Relaxed structures: Im-3m Li(100) on I4/mmm NbPd3(001)

5 cells of Li(100) on 4 of NbPd3(001), with [012] along [100]; the film is strained by +0.3% and +0.3% in the plane and −0.4% along its normal. The learned potential PET-MAD placed the film on the substrate, for up to three pairs of terminations. DFT then relaxed up to 6 Å on each side of the interface, with the rest of the substrate held and the rest of the film rigid, and the same atoms of each slab alone.

The interface (Li35Nb12Pd36), relaxed in r2SCAN+rVV10:
83
Lattice="7.7926 0 0 0 7.7926 0 0 0 34.56" pbc="T T F"
Pd 3.894 0.004 6.545
Pd 7.791 0.004 6.545
Pd 3.894 3.901 6.545
Pd 7.791 3.901 6.545
Nb 1.949 1.952 6.604
Nb 5.845 1.952 6.604
Nb 1.949 5.848 6.604
Nb 5.845 5.848 6.604
Pd 1.949 0.001 8.518
Pd 5.845 0.001 8.518
Pd 0.002 1.949 8.519
Pd 3.898 1.949 8.519
Pd 1.949 3.897 8.518
Pd 5.845 3.897 8.518
Pd 0.002 5.846 8.519
Pd 3.898 5.846 8.519
Pd 1.949 1.95 10.521
Pd 5.845 1.95 10.521
Pd 1.949 5.846 10.521
Pd 5.845 5.846 10.521
Nb 3.892 0.002 10.558
Nb 7.788 0.002 10.558
Nb 3.892 3.899 10.558
Nb 7.788 3.899 10.558
Pd 1.946 0.001 12.523
Pd 5.841 0.001 12.523
Pd 3.893 1.95 12.527
Pd 7.79 1.949 12.522
Pd 1.946 3.897 12.524
Pd 5.84 3.897 12.528
Pd 3.893 5.845 12.525
Pd 7.79 5.845 12.525
Pd 0.001 0.003 14.545
Nb 5.844 1.944 14.531
Nb 1.944 1.95 14.534
Pd 0.005 3.892 14.548
Nb 1.949 5.842 14.535
Nb 5.838 5.85 14.53
Pd 3.888 7.79 14.549
Pd 3.882 3.899 14.557
Pd 5.847 3.893 16.426
Pd 7.79 5.85 16.437
Pd 1.939 0.006 16.459
Pd 5.845 0.008 16.45
Pd 0.001 1.939 16.462
Pd 3.894 1.936 16.451
Pd 1.934 3.887 16.471
Pd 3.894 5.856 16.462
Li 3.899 3.882 18.062
Li 5.88 5.854 18.149
Li 3.908 0.006 18.222
Li 5.874 1.979 18.232
Li 7.754 3.893 18.169
Li 1.921 5.866 18.176
Li 1.971 1.904 18.29
Li 7.759 7.782 18.272
Li 1.875 4.038 20.404
Li 4.184 5.491 20.363
Li 4.293 2.573 20.71
Li 5.575 0.15 20.869
Li 7.781 2.101 20.934
Li 1.932 7.359 20.94
Li 7.024 5.336 21.011
Li 7.508 0.019 22.998
Li 2.832 1.578 22.998
Li 5.949 3.136 22.998
Li 1.274 4.695 22.998
Li 4.391 6.253 22.998
Li 5.168 0.802 24.675
Li 0.492 2.36 24.675
Li 3.609 3.919 24.675
Li 6.726 5.477 24.675
Li 2.051 7.036 24.675
Li 7.505 0.028 26.341
Li 2.83 1.587 26.341
Li 5.947 3.146 26.341
Li 1.271 4.704 26.341
Li 4.388 6.263 26.341
Li 5.164 0.809 28.18
Li 0.488 2.368 28.18
Li 3.605 3.926 28.18
Li 6.723 5.485 28.18
Li 2.047 7.043 28.18

The strained slab of Im-3m Li(100) alone (Li35), relaxed in r2SCAN+rVV10:
35
Lattice="7.7926 0 0 0 7.7926 0 0 0 24" pbc="T T F"
Li 5.165 0.75 6.604
Li 0.488 2.309 6.602
Li 3.606 3.866 6.602
Li 6.723 5.425 6.602
Li 2.047 6.983 6.602
Li 2.826 1.527 8.543
Li 5.944 3.086 8.543
Li 1.269 4.643 8.542
Li 4.386 6.201 8.543
Li 7.503 7.761 8.543
Li 5.166 0.745 10.328
Li 0.49 2.304 10.33
Li 3.607 3.862 10.329
Li 6.725 5.421 10.329
Li 2.049 6.979 10.329
Li 2.829 1.522 11.999
Li 5.946 3.081 11.999
Li 1.27 4.639 11.999
Li 4.387 6.198 11.999
Li 7.504 7.756 11.999
Li 5.164 0.746 13.676
Li 0.489 2.305 13.676
Li 3.606 3.863 13.676
Li 6.723 5.422 13.676
Li 2.047 6.98 13.676
Li 2.826 1.532 15.341
Li 5.943 3.09 15.341
Li 1.268 4.649 15.341
Li 4.385 6.207 15.341
Li 7.502 7.766 15.341
Li 5.16 0.754 17.181
Li 0.485 2.312 17.181
Li 3.602 3.871 17.181
Li 6.719 5.429 17.181
Li 2.043 6.988 17.181

The interface (Li35Nb12Pd36), relaxed in r2SCAN+rVV10:
83
Lattice="7.7926 0 0 0 7.7926 0 0 0 35.84" pbc="T T F"
Pd 1.95 0.003 7.077
Pd 5.846 0.003 7.077
Pd 0.002 1.951 7.078
Pd 3.898 1.951 7.078
Pd 1.95 3.899 7.077
Pd 5.846 3.899 7.077
Pd 0.002 5.847 7.078
Pd 3.898 5.847 7.078
Nb 0.003 0.004 8.925
Nb 3.899 0.004 8.925
Pd 1.947 1.95 8.945
Pd 5.843 1.95 8.945
Nb 0.003 3.9 8.925
Nb 3.899 3.9 8.925
Pd 1.947 5.847 8.945
Pd 5.843 5.847 8.945
Pd 1.95 0.001 10.952
Pd 5.846 0.001 10.952
Pd 0.002 1.949 10.953
Pd 3.898 1.949 10.953
Pd 1.95 3.897 10.952
Pd 5.846 3.897 10.952
Pd 0.002 5.845 10.953
Pd 3.898 5.845 10.953
Pd 0.002 0 12.939
Nb 1.95 1.949 12.9
Nb 5.846 1.949 12.897
Pd 0.002 3.897 12.937
Pd 3.897 3.898 12.939
Nb 1.95 5.844 12.901
Nb 5.845 5.844 12.903
Pd 3.897 7.792 12.937
Pd 5.844 0.003 14.961
Pd 3.898 1.948 14.962
Pd 0.002 1.951 14.963
Pd 1.949 3.896 14.967
Pd 5.848 3.893 14.964
Pd 0.004 5.84 14.964
Pd 3.893 5.844 14.968
Pd 1.952 7.792 14.965
Nb -0.001 0.004 16.808
Nb 3.901 0.013 16.828
Nb 0 3.885 16.846
Nb 3.902 3.883 16.829
Pd 1.943 1.957 17.049
Pd 5.844 5.842 17.019
Pd 5.848 1.956 17.061
Pd 1.938 5.835 17.051
Li 3.915 5.836 18.937
Li 5.86 0.023 19.023
Li 1.941 0.051 18.965
Li 7.688 5.84 19.007
Li 3.902 1.958 19.129
Li 1.952 3.841 19.099
Li 5.851 3.932 19.134
Li 7.741 1.925 19.171
Li 1.76 6.054 20.981
Li 4.139 7.425 21.224
Li 4.059 4.518 21.61
Li 1.874 1.321 21.727
Li 5.533 2.098 21.813
Li 0.158 3.901 21.767
Li 6.989 7.106 21.857
Li 4.474 0.049 23.836
Li 7.591 1.608 23.836
Li 2.916 3.166 23.836
Li 6.033 4.725 23.836
Li 1.357 6.283 23.836
Li 2.134 0.832 25.513
Li 5.251 2.39 25.513
Li 0.576 3.949 25.513
Li 3.693 5.507 25.513
Li 6.81 7.066 25.513
Li 4.472 0.058 27.178
Li 7.589 1.617 27.178
Li 2.913 3.175 27.178
Li 6.03 4.734 27.178
Li 1.355 6.293 27.178
Li 2.13 0.839 29.018
Li 5.247 2.398 29.018
Li 0.572 3.956 29.018
Li 3.689 5.515 29.018
Li 6.806 7.074 29.018
